Relaxed point defects in YSi (Cmcm)

Each is one defect in a periodic cell, named by the atoms that it adds and removes. Nearby atoms may have rearranged, and its site needn't be the most stable one. Unless it was free, the lattice is the bulk crystal's, which may come from another functional.

One interstitial H atom (HSi4Y4), relaxed in r2SCAN with the lattice free:
9
Lattice="4.2286 0.0006 3.8466 -4.2286 -0.0006 3.8466 -6.3436 -5.3517 0" pbc="T T T"
Si -4.28 -4.342 2.9
H -2.112 -2.374 2.9
Y -0.053 -1.361 2.9
Y -4.182 -1.327 2.9
Y -2.126 -3.611 4.774
Si 2.11 -0.557 4.752
Y -6.355 -3.612 4.872
Si -2.119 -0.557 4.894
Si -4.207 -4.419 6.746

One Y vacancy (Si24Y23), relaxed in r2SCAN:
47
Lattice="0 10.5614 0 -6.4297 5.2807 -7.6802 0 -21.1228 15.3604" pbc="T T T"
Si -4.308 6.049 -4.821
Y -4.312 9.057 -4.827
Y -4.279 1.489 -2.881
Si -4.261 4.489 -2.878
Y -4.298 -1.492 -0.965
Si -4.283 6.067 -0.96
Si -2.122 0.768 -0.939
Y -2.118 3.777 -0.933
Si -2.166 -0.783 0.96
Y -4.324 1.477 0.96
Si -4.275 4.465 0.96
Si 0 4.593 0.96
Y -2.145 6.791 0.96
Si -4.283 -4.494 2.88
Y -4.298 -1.492 2.885
Y 0 -1.414 2.864
Si -2.122 0.768 2.86
Y -2.118 3.777 2.853
Si 0 6.116 2.888
Y -4.279 -9.072 4.801
Si -4.261 -6.073 4.798
Si 0 -6.083 4.772
Y -2.15 -3.792 4.799
Si -2.169 -0.792 4.802
Y 0 1.48 4.811
Y -4.312 -12.065 6.747
Si -2.146 -9.775 6.72
Y -2.132 -6.772 6.716
Si -4.308 -4.512 6.741
Si 0 -4.479 6.71
Y 0 -1.494 6.709
Si -2.154 -11.377 8.64
Y -4.285 -9.051 8.64
Y 0 -9.092 8.64
Si -4.263 -6.064 8.64
Si 0 -6.073 8.64
Y -2.106 -3.804 8.64
Y 0 -12.056 10.571
Si -2.146 -9.775 10.56
Y -2.132 -6.772 10.565
Si 0 -4.479 10.571
Si 0 -16.644 12.509
Y -2.15 -14.353 12.481
Si -2.169 -11.353 12.478
Y 0 -9.081 12.469
Si 0 -15.007 14.393
Y 0 -11.976 14.416
